Relaxed structures from a DFT study of CH3C(CH2)CH3 adsorbed on W(110)

They can include metastable forms and reference structures, such as a clean host or a free molecule. Learned potentials proposed many of the starting structures, and made any amorphous part.

A slab (C4H8W64), relaxed in rev-vdW-DF2 with the first 32 atoms held:
76
Lattice="10.9878 0 0 -3.6626 10.3594 0 0 0 25" pbc="T T F"
W 0 0 6
W 2.747 0 6
W 5.494 0 6
W 8.241 0 6
W -0.916 2.59 6
W 1.831 2.59 6
W 4.578 2.59 6
W 7.325 2.59 6
W -1.831 5.18 6
W 0.916 5.18 6
W 3.663 5.18 6
W 6.41 5.18 6
W -2.747 7.769 6
W 0 7.769 6
W 2.747 7.769 6
W 5.494 7.769 6
W 0.916 1.295 8.243
W 3.663 1.295 8.243
W 6.41 1.295 8.243
W 9.156 1.295 8.243
W 0 3.885 8.243
W 2.747 3.885 8.243
W 5.494 3.885 8.243
W 8.241 3.885 8.243
W -0.916 6.475 8.243
W 1.831 6.475 8.243
W 4.578 6.475 8.243
W 7.325 6.475 8.243
W -1.831 9.064 8.243
W 0.916 9.064 8.243
W 3.663 9.064 8.243
W 6.41 9.064 8.243
W 2.749 0 10.496
W 5.498 0 10.492
W 10.986 -0.001 10.489
W -0.916 2.591 10.486
W 1.832 2.591 10.492
W 4.577 2.575 10.476
W 7.325 2.591 10.498
W 0.916 5.181 10.483
W 3.667 5.177 10.492
W 6.405 5.176 10.484
W 9.146 5.19 10.502
W -2.737 7.781 10.469
W 0.003 7.766 10.491
W 2.749 7.769 10.486
W 5.507 7.76 10.499
W 4.578 10.358 10.485
W 2.737 3.885 12.643
W -1.832 9.052 12.643
W 6.411 9.066 12.649
W 0.921 1.289 12.659
W 3.669 1.298 12.654
W 6.412 1.298 12.662
W 9.162 1.284 12.658
W 8.302 3.843 12.671
W 0.014 3.887 12.657
W 5.518 3.888 12.672
W -0.903 6.474 12.653
W 1.837 6.471 12.662
W 4.539 6.502 12.668
W 0.922 9.066 12.659
W 3.662 9.065 12.661
W 7.33 6.447 12.776
C 5.82 5.558 14.354
H 5.615 4.464 14.668
H 4.941 6.151 14.77
H 8.016 4.001 14.948
C 7.13 6.036 14.936
H 6.355 8.018 15.453
C 7.964 4.936 15.566
H 8.997 5.263 15.75
C 7.024 7.241 15.861
H 8.012 7.699 16.016
H 7.523 4.599 16.526
H 6.627 6.937 16.85

A slab (C4H8W64), relaxed in rev-vdW-DF2 with the first 32 atoms held:
76
Lattice="10.9878 0 0 -3.6626 10.3594 0 0 0 25" pbc="T T F"
W 0 0 6
W 2.747 0 6
W 5.494 0 6
W 8.241 0 6
W -0.916 2.59 6
W 1.831 2.59 6
W 4.578 2.59 6
W 7.325 2.59 6
W -1.831 5.18 6
W 0.916 5.18 6
W 3.663 5.18 6
W 6.41 5.18 6
W -2.747 7.769 6
W 0 7.769 6
W 2.747 7.769 6
W 5.494 7.769 6
W 0.916 1.295 8.243
W 3.663 1.295 8.243
W 6.41 1.295 8.243
W 9.156 1.295 8.243
W 0 3.885 8.243
W 2.747 3.885 8.243
W 5.494 3.885 8.243
W 8.241 3.885 8.243
W -0.916 6.475 8.243
W 1.831 6.475 8.243
W 4.578 6.475 8.243
W 7.325 6.475 8.243
W -1.831 9.064 8.243
W 0.916 9.064 8.243
W 3.663 9.064 8.243
W 6.41 9.064 8.243
W 0.01 0 10.479
W 2.749 -0.001 10.488
W 8.252 0.001 10.478
W -0.916 2.592 10.492
W 1.832 2.589 10.495
W 4.58 2.588 10.488
W 7.319 2.59 10.487
W -1.83 5.179 10.49
W 0.914 5.179 10.492
W 3.666 5.17 10.479
W 6.405 5.179 10.49
W -2.748 7.774 10.49
W -0.002 7.775 10.487
W 2.75 7.758 10.478
W 5.485 7.776 10.494
W 1.841 10.353 10.495
W 9.152 1.301 12.633
W 7.373 6.441 12.648
W 1.825 6.476 12.633
W 0.914 1.282 12.653
W 3.658 1.298 12.656
W 6.398 1.311 12.656
W 0.006 3.881 12.661
W 2.759 3.891 12.653
W 5.501 3.9 12.664
W 8.248 3.883 12.664
W -0.912 6.469 12.664
W 4.601 6.483 12.683
W 6.409 9.04 12.683
W -1.843 9.053 12.664
W 0.896 9.069 12.656
W 3.626 9.091 12.739
C 4.857 8.219 14.416
H 4.837 7.125 14.738
H 5.882 8.601 14.738
C 3.726 9.02 14.982
H 8.645 0.428 15.282
H 2.474 7.249 15.283
C 2.679 8.228 15.749
C 4.125 10.27 15.749
H 6.953 0.628 15.806
H 1.725 8.779 15.806
H 3.02 8.044 16.787
H 4.413 10.01 16.787

A slab (C4H8W64), relaxed in rev-vdW-DF2 with the first 32 atoms held:
76
Lattice="10.9878 0 0 -3.6626 10.3594 0 0 0 25" pbc="T T F"
W 0 0 6
W 2.747 0 6
W 5.494 0 6
W 8.241 0 6
W -0.916 2.59 6
W 1.831 2.59 6
W 4.578 2.59 6
W 7.325 2.59 6
W -1.831 5.18 6
W 0.916 5.18 6
W 3.663 5.18 6
W 6.41 5.18 6
W -2.747 7.769 6
W 0 7.769 6
W 2.747 7.769 6
W 5.494 7.769 6
W 0.916 1.295 8.243
W 3.663 1.295 8.243
W 6.41 1.295 8.243
W 9.156 1.295 8.243
W 0 3.885 8.243
W 2.747 3.885 8.243
W 5.494 3.885 8.243
W 8.241 3.885 8.243
W -0.916 6.475 8.243
W 1.831 6.475 8.243
W 4.578 6.475 8.243
W 7.325 6.475 8.243
W -1.831 9.064 8.243
W 0.916 9.064 8.243
W 3.663 9.064 8.243
W 6.41 9.064 8.243
W 2.748 0 10.498
W 8.227 0.009 10.499
W 1.833 2.59 10.486
W 4.591 2.583 10.501
W 7.333 2.603 10.469
W 10.072 2.588 10.488
W -1.832 5.182 10.496
W 0.916 5.181 10.492
W 3.664 5.181 10.483
W 6.404 5.182 10.491
W -2.749 7.773 10.492
W -0.014 7.763 10.475
W 2.743 7.773 10.492
W 5.493 7.772 10.486
W 1.829 10.355 10.484
W 7.323 10.358 10.485
W 9.156 1.297 12.649
W 8.229 3.88 12.643
W 1.835 6.465 12.643
W 0.902 1.296 12.657
W 3.601 1.339 12.672
W -0.008 3.887 12.658
W 2.744 3.9 12.657
W 5.489 3.897 12.653
W -0.915 6.481 12.654
W 4.573 6.48 12.663
W 7.324 6.481 12.66
W 3.7 9.039 12.67
W -1.83 9.068 12.662
W 0.91 9.086 12.671
W 6.41 9.065 12.661
W 6.381 1.29 12.774
C 2.377 9.931 14.355
H 1.416 9.368 14.665
H 3.229 9.308 14.778
C 6.037 0.97 14.931
H 3.818 1.107 14.927
H 8.158 0.918 15.472
C 4.713 1.381 15.548
H 4.667 2.464 15.729
C 7.197 1.286 15.866
H 7.29 2.372 16.013
H 4.537 0.854 16.509
H 7.034 0.819 16.858
